Relaxed point defects in Cu2CdSiS4 (I-42m)

Each is one defect in a periodic cell, named by the atoms that it adds and removes. Nearby atoms may have rearranged, and its site needn't be the most stable one. Unless it was free, the lattice is the bulk crystal's, which may come from another functional.

Si in place of one S atom (Cd6Cu12S23Si7, charge -2), relaxed in r2SCAN:
48
Lattice="2.7281 -8.1844 -5.1262 2.7281 8.1844 -5.1262 8.1844 -2.7281 5.1262" pbc="T T T"
Cd 5.499 0.049 -10.058
Cu 5.441 -2.696 -7.667
Cu 8.237 -0.041 -7.675
Si 6.63 1.176 -6.72
S 6.664 -4.257 -6.471
S 9.757 -1.235 -6.493
S 4.225 4.298 -6.474
S 4.198 -1.235 -6.41
Cd 8.02 2.577 -5.279
Si 5.517 0.054 -5.169
Si 5.471 -5.427 -5.128
Cd 8.129 -2.63 -5.134
Si 10.857 0.007 -5.135
Cd 2.823 2.695 -5.102
Si 5.457 5.404 -5.11
S 6.694 -6.65 -3.865
S 4.268 -4.233 -3.838
S 9.705 -4.241 -3.839
S 12.052 -1.14 -3.806
S 9.728 1.215 -3.791
S 6.664 4.265 -3.774
S 4.308 6.604 -3.791
S 6.604 -1.222 -3.724
S 4.225 1.127 -3.728
Cu 2.682 -5.403 -2.565
Cu 8.182 -5.439 -2.594
Cu 10.935 -2.743 -2.571
Cu 8.198 -0.021 -2.597
Cu 5.447 2.703 -2.599
Cu 10.871 2.774 -2.553
Cu 5.474 -2.788 -2.507
Cu 2.701 -0.031 -2.496
S 9.343 -7.007 -1.352
S 7.025 -3.944 -1.278
S 3.918 -1.58 -1.311
S 9.412 -1.521 -1.314
S 1.517 1.544 -1.285
S 7.03 1.557 -1.344
S 9.417 3.967 -1.256
Cd 5.472 -0.005 -0.067
Cd 10.859 -5.474 -0.027
Si 8.208 -2.724 -0.013
Si 8.201 2.744 0.004
S 9.368 -3.909 1.347
S 7.004 -1.523 1.304
S 9.391 1.533 1.318
Cu 5.517 -2.757 2.543
Cu 8.194 0.005 2.567

Si in place of one S atom (Cd6Cu12S23Si7, charge -1, atomic moments summing to 0.6 μB), relaxed in r2SCAN:
48
Lattice="2.7281 -8.1844 -5.1262 2.7281 8.1844 -5.1262 8.1844 -2.7281 5.1262" pbc="T T T"
Cd 5.474 0.033 -10.156
Cu 5.438 -2.691 -7.665
Si 6.658 1.199 -6.675
S 6.666 -4.254 -6.491
S 9.677 -1.185 -6.473
S 4.284 4.211 -6.451
S 4.196 -1.24 -6.402
Si 5.478 -5.428 -5.158
Cd 8.063 2.603 -5.226
Cd 8.139 -2.696 -5.106
Si 5.48 0.021 -5.141
Si 10.848 0.018 -5.128
Cd 2.763 2.696 -5.079
Si 5.478 5.4 -5.106
S 6.718 -6.611 -3.871
S 4.299 -4.217 -3.853
S 9.723 -4.243 -3.812
S 12.046 -1.174 -3.824
S 9.735 1.216 -3.768
S 6.675 4.272 -3.762
S 4.272 6.604 -3.822
S 6.62 -1.219 -3.744
S 4.234 1.141 -3.743
Cu 5.52 -8.175 -2.697
Cu 2.73 -5.405 -2.699
Cu 8.196 -5.422 -2.556
Cu 8.2 -0.025 -2.588
Cu 5.459 2.706 -2.595
Cu 5.481 -2.767 -2.503
Cu 10.927 -2.731 -2.535
Cu 2.707 -0.03 -2.518
Cu 10.918 2.714 -2.495
S 9.34 -7.015 -1.343
S 7.012 -3.936 -1.268
S 3.912 -1.574 -1.314
S 9.389 -1.528 -1.297
S 1.526 1.544 -1.307
S 7.024 1.549 -1.342
S 9.396 3.951 -1.296
Cd 5.483 -0.018 -0.064
Cd 10.836 -5.469 -0.015
Si 8.195 -2.732 0.016
Si 8.193 2.742 0.003
S 6.997 -1.52 1.324
S 9.38 1.546 1.329
S 9.356 -3.925 1.37
Cu 5.477 -2.707 2.58
Cu 8.191 0.008 2.568

Si in place of one Cu atom (Cd6Cu11S24Si7, charge +3), relaxed in r2SCAN:
48
Lattice="2.7281 -8.1844 -5.1262 2.7281 8.1844 -5.1262 8.1844 -2.7281 5.1262" pbc="T T T"
Cu 5.472 -2.767 -7.69
S 4.28 -1.207 -6.481
S 6.599 1.276 -6.525
S 4.31 4.166 -6.495
S 6.589 -4.259 -6.374
S 9.762 -1.215 -6.419
Si 5.473 -5.571 -5.136
Cd 8.183 -2.737 -5.093
Si 5.335 -0.006 -5.084
S 6.661 -6.656 -3.763
S 9.779 -4.218 -3.81
S 6.608 -1.163 -3.841
S 4.237 1.244 -3.775
S 9.689 1.161 -3.787
S 6.663 4.205 -3.758
S 4.305 6.569 -3.778
S 4.155 -4.302 -3.742
S 12.197 -1.151 -3.749
Cu 5.492 -8.204 -2.58
Si 2.718 -5.448 -2.568
Cu 8.244 -5.425 -2.611
Cu 2.703 0.011 -2.586
Cu 8.126 -0.021 -2.556
Cu 10.902 2.681 -2.597
Cu 5.431 -2.692 -2.547
Cu 10.956 -2.714 -2.53
Cu 5.42 2.747 -2.468
S 9.398 -6.985 -1.367
S 7.006 -3.908 -1.397
S 9.354 -1.548 -1.373
S 3.914 -1.508 -1.332
S 1.495 1.519 -1.327
S 7.003 1.555 -1.33
S 9.413 3.901 -1.335
Si 8.161 -8.085 -0.05
Cd 10.805 -5.347 -0.083
Cd 0.091 -0.13 -0.052
Cd 5.57 -5.362 0.045
Si 2.861 -2.719 0.048
Si 8.164 -2.72 -0.023
Cd 5.499 0.02 -0.004
Si 8.201 2.732 -0.002
Cd 10.762 -0.076 0.072
S 9.342 -3.909 1.335
S 6.983 -1.543 1.309
S 9.375 1.549 1.35
Cu 5.487 -2.754 2.547
Cu 8.181 -0.017 2.52

Si in place of one Cu atom (Cd6Cu11S24Si7, charge +2, atomic moments summing to 0.7 μB), loosely relaxed in r2SCAN:
48
Lattice="2.7281 -8.1844 -5.1262 2.7281 8.1844 -5.1262 8.1844 -2.7281 5.1262" pbc="T T T"
Cu 5.47 -2.757 -7.702
S 4.301 -1.198 -6.474
S 9.731 -1.219 -6.453
S 4.231 4.26 -6.459
S 6.644 -4.26 -6.444
S 6.714 1.122 -6.378
Si 5.477 -5.49 -5.163
Cd 8.184 -2.737 -5.106
Si 5.42 -0.056 -5.055
S 4.244 -4.172 -3.874
S 6.631 -6.625 -3.778
S 9.759 -4.236 -3.799
S 6.631 -1.233 -3.764
S 12.109 -1.183 -3.805
S 4.273 1.202 -3.777
S 9.7 1.159 -3.789
S 6.637 4.245 -3.784
S 4.266 6.623 -3.797
Cu 5.484 -8.209 -2.592
Si 2.769 -5.441 -2.561
Cu 8.223 -5.435 -2.597
Cu 2.721 0.006 -2.573
Cu 8.156 -0.026 -2.554
Cu 10.888 2.708 -2.603
Cu 5.435 -2.744 -2.503
Cu 10.941 -2.722 -2.524
Cu 5.456 2.73 -2.518
S 9.376 -7.003 -1.365
S 7.007 -3.935 -1.342
S 3.915 -1.521 -1.323
S 9.365 -1.548 -1.339
S 1.517 1.542 -1.339
S 7.007 1.541 -1.329
S 9.387 3.913 -1.337
Si 8.145 -8.132 -0.051
Cd 10.801 -5.343 -0.115
Cd 0.043 -0.06 -0.06
Si 2.786 -2.703 0.029
Si 8.167 -2.721 -0.002
Cd 5.467 0.032 0.005
Si 8.193 2.731 0.001
Cd 5.524 -5.398 0.064
Cd 10.824 -0.065 0.076
S 9.354 -3.904 1.344
S 6.97 -1.539 1.312
S 9.372 1.543 1.341
Cu 5.469 -2.752 2.543
Cu 8.176 -0.017 2.524

Si in place of one Cd atom (Cd5Cu12S24Si7, charge +2), relaxed in r2SCAN:
48
Lattice="2.7281 -8.1844 -5.1262 2.7281 8.1844 -5.1262 8.1844 -2.7281 5.1262" pbc="T T T"
Si 5.446 -0.007 -10.222
Cu 5.443 -2.678 -7.655
Cu 8.115 0.011 -7.643
Cu 5.446 2.623 -7.649
S 6.516 -4.369 -6.45
S 4.268 -1.186 -6.371
S 9.68 -1.235 -6.439
S 4.256 4.239 -6.43
S 6.661 1.211 -6.31
Cd 8.077 -2.776 -5.12
Cd 2.715 -2.741 -5.1
Cd 2.718 2.687 -5.086
Si 5.397 -5.498 -5.006
Si 5.441 -0.004 -5.021
Cd 8.186 2.746 -4.958
S 12.291 -1.406 -3.91
S 4.048 6.849 -3.888
S 6.649 -6.698 -3.781
S 9.703 -4.238 -3.772
S 4.215 -4.293 -3.729
S 6.635 -1.216 -3.716
S 9.849 1.104 -3.745
S 4.237 1.191 -3.696
S 6.549 4.395 -3.712
Cu 10.966 -2.746 -2.552
Cu 8.206 -0.006 -2.563
Cu 8.181 -5.468 -2.534
Cu 5.44 -2.755 -2.491
Cu 2.645 0 -2.518
Cu 5.458 2.746 -2.514
S 7.148 1.675 -1.367
S 9.401 -7.026 -1.346
S 6.966 -3.973 -1.282
S 9.406 -1.555 -1.349
S 3.91 -1.495 -1.315
S 1.323 1.327 -1.161
S 9.583 4.119 -1.179
Si 8.204 -8.219 -0.064
Cd 5.531 0.092 -0.083
Si 2.706 -2.683 -0.042
Si 8.195 -2.74 -0.024
Si 8.231 2.771 0.116
S 9.362 -3.925 1.319
S 6.986 -1.515 1.256
S 9.39 1.522 1.398
Cu 8.211 -5.422 2.611
Cu 5.526 -2.695 2.575
Cu 8.187 -0.094 2.589

Si in place of one Cd atom (Cd5Cu12S24Si7, charge +1, atomic moments summing to 0.6 μB), relaxed in r2SCAN:
48
Lattice="2.7281 -8.1844 -5.1262 2.7281 8.1844 -5.1262 8.1844 -2.7281 5.1262" pbc="T T T"
Si 5.454 0.002 -9.977
Cu 5.484 -2.703 -7.667
Cu 8.116 -0.033 -7.677
Cu 5.4 2.651 -7.695
S 6.532 -4.38 -6.446
S 4.271 -1.19 -6.415
S 9.671 -1.206 -6.436
S 6.631 1.198 -6.402
S 4.276 4.23 -6.424
Cd 8.094 -2.775 -5.144
Si 5.444 0.004 -5.071
Cd 2.728 2.711 -5.077
Cd 8.176 2.74 -5.069
Si 5.374 -5.528 -5.044
S 12.108 -1.237 -3.904
S 4.221 6.66 -3.88
S 6.628 -6.698 -3.783
S 4.212 -4.294 -3.762
S 9.714 -4.224 -3.781
S 6.649 -1.196 -3.765
S 9.753 1.22 -3.753
S 4.246 1.178 -3.717
S 6.662 4.297 -3.72
Cu 8.177 -5.463 -2.581
Cu 5.45 -2.753 -2.556
Cu 10.952 -2.711 -2.553
Cu 8.199 0.002 -2.556
Cu 2.656 -0.016 -2.501
Cu 5.463 2.73 -2.509
Cu 10.937 2.785 -2.474
S 9.36 -6.995 -1.344
S 6.989 -3.939 -1.327
S 3.943 -1.535 -1.319
S 9.394 -1.532 -1.322
S 7.122 1.648 -1.326
S 1.323 1.32 -1.147
S 9.597 4.115 -1.111
Si 8.13 -8.145 -0.03
Cd 10.896 -5.463 -0.001
Si 2.782 -2.758 -0.009
Si 8.185 -2.734 -0.012
Cd 5.514 0.061 -0.049
Si 8.246 2.784 0.104
S 9.367 -3.926 1.32
S 6.985 -1.53 1.3
S 9.383 1.526 1.408
Cu 5.543 -2.718 2.647
Cu 8.18 -0.08 2.627

One Cu vacancy (Cd12Cu23S48Si12, charge -1), relaxed in r2SCAN:
95
Lattice="-8.1844 -8.1844 -5.1262 -8.1844 8.1844 5.1262 -5.4562 5.4562 -10.2524" pbc="T T T"
Cd -13.676 -2.646 -15.302
S -15.194 -1.12 -14.008
S -12.525 -1.54 -11.618
S -14.772 1.546 -11.614
S -9.378 1.538 -11.572
Si -13.623 -2.723 -10.265
Cd -16.299 0.039 -10.312
Cd -11.003 -0.018 -10.325
Si -13.676 2.732 -10.266
Cd -16.382 5.456 -10.251
Si -8.193 2.732 -10.25
Cd -10.915 5.453 -10.249
S -9.411 -1.524 -8.952
S -12.463 1.55 -8.93
S -7.005 1.533 -8.92
S -14.834 3.943 -8.911
S -9.375 3.919 -8.913
S -17.9 6.991 -8.926
S -12.456 7.001 -8.918
Cu -10.916 -2.733 -7.692
Cu -13.647 0.008 -7.697
Cu -8.188 -0.028 -7.705
Cu -16.37 2.728 -7.696
Cu -10.911 2.708 -7.702
Cu -5.47 2.732 -7.691
Cu -19.121 5.479 -7.661
Cu -13.629 5.461 -7.676
Cu -8.181 5.483 -7.705
Cu -16.365 8.181 -7.682
Cu -10.927 8.196 -7.68
S -12.111 -1.186 -6.461
S -9.72 1.179 -6.463
S -17.565 4.266 -6.455
S -12.094 4.261 -6.452
S -12.122 9.736 -6.451
S -9.744 -4.268 -6.444
S -6.669 -1.215 -6.439
S -15.184 1.195 -6.448
S -6.663 4.265 -6.449
S -15.177 6.647 -6.444
S -9.727 6.662 -6.443
Cd -8.168 -2.805 -5.06
Cd -13.644 -2.722 -5.126
Si -10.911 -0.008 -5.133
Si -5.471 -0.012 -5.132
Cd -13.649 2.742 -5.122
Cd -8.189 2.73 -5.139
Cd -2.744 2.739 -5.124
Si -16.388 5.463 -5.125
Si -10.911 5.464 -5.127
Cd -13.647 8.195 -5.122
Si -10.922 10.918 -5.12
S -6.651 -4.333 -3.763
S -15.183 -1.18 -3.793
S -9.729 -1.2 -3.807
S -4.276 -1.192 -3.797
S -12.105 1.189 -3.809
S -6.658 1.185 -3.806
S -15.193 4.276 -3.795
S -9.729 4.264 -3.799
S -4.28 4.253 -3.784
S -12.112 6.647 -3.798
S -6.654 6.639 -3.8
S -9.718 9.711 -3.815
S -12.111 12.108 -3.798
Cu -5.471 -2.763 -2.594
Cu -13.636 0.01 -2.556
Cu -8.179 -0.028 -2.575
Cu -2.745 0.001 -2.556
Cu -10.902 2.712 -2.569
Cu -5.486 2.728 -2.562
Cu -13.637 5.446 -2.559
Cu -8.196 5.458 -2.568
Cu -10.924 8.19 -2.567
Cu -10.899 -2.747 -2.54
Cu -16.372 2.738 -2.548
S -12.457 -1.544 -1.331
S -6.982 -1.536 -1.318
S -14.827 1.542 -1.319
S -9.366 1.525 -1.332
S -3.951 1.54 -1.332
S -12.433 3.911 -1.339
S -7.012 3.926 -1.324
S -9.383 7.002 -1.325
S -12.465 9.372 -1.33
Si -8.193 2.728 0.002
Si -2.741 2.702 0.017
Si -13.646 2.754 0.016
Cd -10.928 5.461 -0.003
Si -8.194 8.192 0.006
S -9.382 3.925 1.331
S -3.94 3.928 1.325
S -9.386 9.382 1.333
Cu -8.21 5.481 2.572
S -9.721 6.673 3.828
